Relaxed crystal structures

InSb3O6 (Ia-3), relaxed in r2SCAN+rVV10:
{"group": "Ia-3", "cell": {"a": 11.009}, "sites": [["In", "8b", 0.25, 0.25, 0.25], ["Sb", "24d", 0.4586, 0, 0.25], ["O", "48e", 0.3599, 0.1131, 0.3607]]}

BiSb3O6 (P21), relaxed in r2SCAN+rVV10:
{"group": "P2_1", "cell": {"a": 5.42, "b": 4.905, "c": 12.438, "beta": 90.76}, "sites": [["Bi", "2a", 0.9361, 0.02, 0.1266], ["Sb", "2a", 0.9196, 0.4565, 0.3752], ["Sb", "2a", 0.4291, 0.0373, 0.3715], ["Sb", "2a", 0.4316, 0.4575, 0.1294], ["O", "2a", 0.7549, 0.2326, 0.2573], ["O", "2a", 0.2625, 0.243, 0.2479], ["O", "2a", 0.5858, 0.146, 0.0574], ["O", "2a", 0.6004, 0.3468, 0.4444], ["O", "2a", 0.1056, 0.1504, 0.4424], ["O", "2a", 0.0971, 0.379, 0.0612]]}

GaSb3O6 (P21), relaxed in r2SCAN+rVV10:
{"group": "P2_1", "cell": {"a": 5.459, "b": 5.224, "c": 11.211, "beta": 94.6}, "sites": [["Ga", "2a", 0.938, 0.11, 0.0987], ["Sb", "2a", 0.9056, 0.3449, 0.3672], ["Sb", "2a", 0.4127, -0.0481, 0.3526], ["Sb", "2a", 0.429, 0.4376, 0.1166], ["O", "2a", 0.7667, 0.1088, 0.2359], ["O", "2a", 0.249, 0.1269, 0.2034], ["O", "2a", 0.6339, 0.2498, 0.0129], ["O", "2a", 0.5881, 0.251, 0.4311], ["O", "2a", 0.1108, 0.0591, 0.4387], ["O", "2a", 0.1221, 0.3438, 0.011]]}

InSb3O6 (P21), relaxed in r2SCAN+rVV10:
{"group": "P2_1", "cell": {"a": 5.575, "b": 5.206, "c": 11.601, "beta": 92.43}, "sites": [["In", "2a", 0.9521, 0.1, 0.1151], ["Sb", "2a", 0.9065, 0.3862, 0.3798], ["Sb", "2a", 0.4319, 0.9988, 0.3567], ["Sb", "2a", 0.4254, 0.4855, 0.1115], ["O", "2a", 0.7696, 0.1123, 0.2641], ["O", "2a", 0.2735, 0.1855, 0.217], ["O", "2a", 0.646, 0.2808, 0.0247], ["O", "2a", 0.5895, 0.2921, 0.4408], ["O", "2a", 0.1192, 0.1129, 0.4486], ["O", "2a", 0.1527, 0.3445, 0.0129]]}

AlSb3O6 (P21), relaxed in r2SCAN+rVV10:
{"group": "P2_1", "cell": {"a": 5.369, "b": 5.303, "c": 11.063, "beta": 95.34}, "sites": [["Al", "2a", 0.9321, 0.115, 0.0913], ["Sb", "2a", 0.9063, 0.3302, 0.366], ["Sb", "2a", 0.41, 0.9393, 0.3471], ["Sb", "2a", 0.429, 0.4175, 0.1187], ["O", "2a", 0.768, 0.1131, 0.2268], ["O", "2a", 0.2394, 0.1053, 0.1946], ["O", "2a", 0.6262, 0.2319, 0.01], ["O", "2a", 0.5826, 0.238, 0.4272], ["O", "2a", 0.1056, 0.0368, 0.4342], ["O", "2a", 0.1011, 0.3557, 0.0135]]}

Sb3O3(BO3) (P21), relaxed in r2SCAN+rVV10:
{"group": "P2_1", "cell": {"a": 5.423, "b": 4.656, "c": 12.658, "beta": 92.65}, "sites": [["B", "2a", 0.7666, 0.24, 0.1657], ["Sb", "2a", 0.9083, 0.6472, 0.3751], ["Sb", "2a", 0.4057, 0.2056, 0.3769], ["Sb", "2a", 0.2637, 0.4649, 0.1175], ["O", "2a", 0.7641, 0.3512, 0.2654], ["O", "2a", 0.2693, 0.5103, 0.2706], ["O", "2a", 0.5392, 0.1759, 0.1151], ["O", "2a", 0.6124, 0.4998, 0.4499], ["O", "2a", 0.109, 0.3539, 0.4516], ["O", "2a", -0.018, 0.1838, 0.1149]]}

ScSb3O6 (P21), relaxed in r2SCAN+rVV10:
{"group": "P2_1", "cell": {"a": 5.34, "b": 5.578, "c": 11.12, "beta": 90.3}, "sites": [["Sc", "2a", 1.0072, 0.1, 0.0774], ["Sb", "2a", 0.9351, 0.3637, 0.3668], ["Sb", "2a", 0.4475, 0.9949, 0.3517], ["Sb", "2a", 0.5019, 0.4394, 0.1213], ["O", "2a", 0.7861, 0.1807, 0.2259], ["O", "2a", 0.2955, 0.1754, 0.211], ["O", "2a", 0.7536, 0.341, 0], ["O", "2a", 0.6062, 0.2715, 0.4376], ["O", "2a", 0.1142, 0.0779, 0.4308], ["O", "2a", 0.2382, 0.3539, -0.0002]]}

InSb3O6 (P21), relaxed in r2SCAN+rVV10:
{"group": "P2_1", "cell": {"a": 5.432, "b": 5.66, "c": 11.116, "beta": 86.76}, "sites": [["In", "2a", 1.0137, 0.1, 0.0853], ["Sb", "2a", 0.9425, 0.3694, 0.3733], ["Sb", "2a", 0.4688, 1.0126, 0.3502], ["Sb", "2a", 0.4732, 0.4768, 0.1166], ["O", "2a", 0.8153, 0.1468, 0.2464], ["O", "2a", 0.3297, 0.1897, 0.2062], ["O", "2a", 0.7441, 0.3503, 0.0093], ["O", "2a", 0.611, 0.2777, 0.4431], ["O", "2a", 0.133, 0.1067, 0.4411], ["O", "2a", 0.2362, 0.3696, -0.0009]]}

GeSb3O6 (P21), relaxed in r2SCAN+rVV10:
{"group": "P2_1", "cell": {"a": 5.372, "b": 4.976, "c": 23.399, "beta": 93.21}, "sites": [["Ge", "2a", 0.9235, 0.11, 0.0469], ["Ge", "2a", 0.426, 0.4606, 0.0515], ["Sb", "2a", 0.855, 0.333, 0.1723], ["Sb", "2a", 0.3505, 0.9106, 0.164], ["Sb", "2a", 0.0286, 0.8111, 0.3031], ["Sb", "2a", 0.5205, 0.3914, 0.3027], ["Sb", "2a", 0.0526, 0.3854, 0.4325], ["Sb", "2a", 0.554, 0.8025, 0.4329], ["O", "2a", 0.7468, 0.062, 0.1095], ["O", "2a", 0.2114, 0.1086, 0.093], ["O", "2a", 0.6413, 0.2601, 0.0089], ["O", "2a", 0.1233, 0.3363, 0.0031], ["O", "2a", 0.53, 0.2251, 0.2011], ["O", "2a", 0.0549, 0.0357, 0.2079], ["O", "2a", 0.1996, 0.5937, 0.3677], ["O", "2a", 0.7002, 0.5904, 0.3684], ["O", "2a", 0.3886, 0.4938, 0.4695], ["O", "2a", 0.3433, 0.7027, 0.2673], ["O", "2a", 0.841, 0.5036, 0.2659], ["O", "2a", 0.8897, 0.6947, 0.4694]]}

GeSb3O6 (P21), relaxed in r2SCAN:
{"group": "P2_1", "cell": {"a": 5.417, "b": 5.114, "c": 23.619, "beta": 93.53}, "sites": [["Ge", "2a", 0.9228, 0.11, 0.0456], ["Ge", "2a", 0.428, 0.446, 0.051], ["Sb", "2a", 0.8515, 0.3174, 0.1714], ["Sb", "2a", 0.3423, 0.9111, 0.1621], ["Sb", "2a", 0.0246, 0.7814, 0.3033], ["Sb", "2a", 0.5173, 0.3784, 0.3013], ["Sb", "2a", 0.052, 0.3732, 0.4327], ["Sb", "2a", 0.5517, 0.7729, 0.4321], ["O", "2a", 0.7506, 0.0619, 0.1077], ["O", "2a", 0.212, 0.103, 0.0911], ["O", "2a", 0.637, 0.2474, 0.0079], ["O", "2a", 0.1173, 0.3414, 0.004], ["O", "2a", 0.5302, 0.2093, 0.1995], ["O", "2a", 0.0552, 0.0303, 0.206], ["O", "2a", 0.1901, 0.5767, 0.368], ["O", "2a", 0.6904, 0.5717, 0.3674], ["O", "2a", 0.3851, 0.4761, 0.4688], ["O", "2a", 0.3337, 0.6788, 0.267], ["O", "2a", 0.8346, 0.4854, 0.266], ["O", "2a", 0.8845, 0.6708, 0.4688]]}

GeSb3O6 (P21), relaxed in r2SCAN+rVV10:
{"group": "P2_1", "cell": {"a": 5.534, "b": 4.887, "c": 23.689, "beta": 86.74}, "sites": [["Ge", "2a", 0.8907, 0.134, 0.0369], ["Ge", "2a", 0.4226, 0.4897, 0.0695], ["Sb", "2a", 0.9995, 0.3177, 0.1727], ["Sb", "2a", 0.4893, 0.9126, 0.1716], ["Sb", "2a", 0.1147, 0.8133, 0.3053], ["Sb", "2a", 0.615, 0.3936, 0.304], ["Sb", "2a", 0.0894, 0.3903, 0.4339], ["Sb", "2a", 0.5883, 0.8114, 0.4334], ["O", "2a", 0.8997, 0.0419, 0.107], ["O", "2a", 0.3755, 0.2032, 0.1183], ["O", "2a", 0.6437, 0.3279, 0.0204], ["O", "2a", 0.1338, 0.3555, 0.012], ["O", "2a", 0.6829, 0.1888, 0.2101], ["O", "2a", 0.1702, 0.0207, 0.2109], ["O", "2a", 0.2547, 0.5998, 0.3691], ["O", "2a", 0.7549, 0.6058, 0.3681], ["O", "2a", 0.3979, 0.5042, 0.4695], ["O", "2a", 0.4373, 0.6957, 0.2676], ["O", "2a", 0.9411, 0.5113, 0.2675], ["O", "2a", 0.8968, 0.6974, 0.4694]]}

GaSb3O6 (P21/c), relaxed in r2SCAN+rVV10:
{"group": "P2_1/c", "cell": {"a": 23.019, "b": 4.847, "c": 5.501, "beta": 94.8}, "sites": [["Ga", "4e", 0.0345, 0.1617, 0.159], ["Sb", "4e", 0.1612, 0.0281, 0.5687], ["Sb", "4e", 0.2983, 0.5366, 0.7596], ["Sb", "4e", 0.4315, 0.5382, 0.2997], ["O", "4e", 0.0205, 0.7177, 0.6319], ["O", "4e", 0.0916, 0.2486, 0.9353], ["O", "4e", 0.1967, 0.1586, 0.267], ["O", "4e", 0.2617, 0.6532, 0.0646], ["O", "4e", 0.3655, 0.7464, 0.932], ["O", "4e", 0.4691, 0.6538, 0.6309]]}

InSb3O6 (P21/c), relaxed in r2SCAN+rVV10:
{"group": "P2_1/c", "cell": {"a": 24.27, "b": 4.385, "c": 5.97, "beta": 97.54}, "sites": [["In", "4e", 0.0407, 0.2431, 0.1469], ["Sb", "4e", 0.1704, 0.0173, 0.5067], ["Sb", "4e", 0.3032, 0.5207, 0.7546], ["Sb", "4e", 0.4348, 0.5263, 0.3035], ["O", "4e", 0.0233, 0.7537, 0.6375], ["O", "4e", 0.1036, 0.2184, 0.9299], ["O", "4e", 0.2046, 0.1961, 0.2484], ["O", "4e", 0.2693, 0.6743, 0.0243], ["O", "4e", 0.3709, 0.7364, 0.8975], ["O", "4e", 0.4705, 0.6675, 0.6148]]}

InSb3O6 (P21/c), relaxed in r2SCAN+rVV10:
{"group": "P2_1/c", "cell": {"a": 23.217, "b": 5.084, "c": 5.408, "beta": 90.63}, "sites": [["In", "4e", 0.0427, 0.0568, 0.2527], ["Sb", "4e", 0.167, 0.0476, 0.6654], ["Sb", "4e", 0.3017, 0.5463, 0.8069], ["Sb", "4e", 0.4324, 0.5464, 0.3147], ["O", "4e", 0.02, 0.7509, 0.5016], ["O", "4e", 0.1025, 0.2352, 0.0045], ["O", "4e", 0.2041, 0.1512, 0.3396], ["O", "4e", 0.2648, 0.6516, 0.1306], ["O", "4e", 0.3669, 0.7508, 0.9702], ["O", "4e", 0.4691, 0.6511, 0.6419]]}

InSb3O6 (Pbca), relaxed in r2SCAN+rVV10:
{"group": "Pbca", "cell": {"a": 46.429, "b": 5.084, "c": 5.408}, "sites": [["In", "8c", 0.2713, 0.0568, 0.2745], ["Sb", "8c", 0.3335, 0.0477, 0.681], ["Sb", "8c", 0.4009, 0.5463, 0.8162], ["Sb", "8c", 0.4662, 0.5463, 0.3178], ["O", "8c", 0.26, 0.753, 0.5247], ["O", "8c", 0.3013, 0.2347, 0.0233], ["O", "8c", 0.352, 0.1512, 0.3535], ["O", "8c", 0.3824, 0.6516, 0.1417], ["O", "8c", 0.4335, 0.7508, 0.9765], ["O", "8c", 0.4845, 0.6511, 0.6433]]}

InSb3O6 (I-42m), relaxed in r2SCAN+rVV10:
{"group": "I-42m", "cell": {"a": 10.497, "c": 10.973}, "sites": [["In", "8f", 0.245, 0, 0], ["Sb", "4d", 0, 0.5, 0.25], ["Sb", "4e", 0, 0, 0.2131], ["Sb", "8g", 0.2775, 0, 0.5], ["Sb", "8i", 0.2444, 0.2444, 0.2622], ["O", "8i", 0.1052, 0.1052, 0.0983], ["O", "8i", 0.136, 0.136, 0.8469], ["O", "16j", 0.1024, 0.3902, 0.9097], ["O", "16j", 0.1266, 0.3297, 0.6488]]}

InSb3O6 (C2), relaxed in r2SCAN+rVV10:
{"group": "C2", "cell": {"a": 14.627, "b": 11.346, "c": 10.442, "beta": 134.44}, "sites": [["In", "4c", 0.0062, 0, 0.2543], ["In", "4c", 0.2392, 0.9503, 0.7539], ["Sb", "2a", 0, 0.2693, 0], ["Sb", "2a", 0, 0.7476, 0], ["Sb", "2b", 0, 0.1858, 0.5], ["Sb", "2b", 0, 0.7613, 0.5], ["Sb", "4c", 0.0194, 0.4767, 0.7855], ["Sb", "4c", 0.2305, 0.9554, 0.2379], ["Sb", "4c", 0.2419, 0.7, 0.9852], ["Sb", "4c", 0.2485, 0.7136, 0.4979], ["O", "4c", 0.0786, 0.8796, 0.6975], ["O", "4c", 0.0849, 0.8772, 0.1941], ["O", "4c", 0.0911, 0.4004, 0.1897], ["O", "4c", 0.0935, 0.6242, 0.3051], ["O", "4c", 0.1029, 0.146, 0.7691], ["O", "4c", 0.1192, 0.0693, 0.5323], ["O", "4c", 0.1403, 0.0449, 0.0219], ["O", "4c", 0.1404, 0.3278, 0.9943], ["O", "4c", 0.1466, 0.5594, 0.0178], ["O", "4c", 0.1651, 0.0918, 0.312], ["O", "4c", 0.1707, 0.8025, 0.5679], ["O", "4c", 0.1849, 0.8022, 0.0825]]}
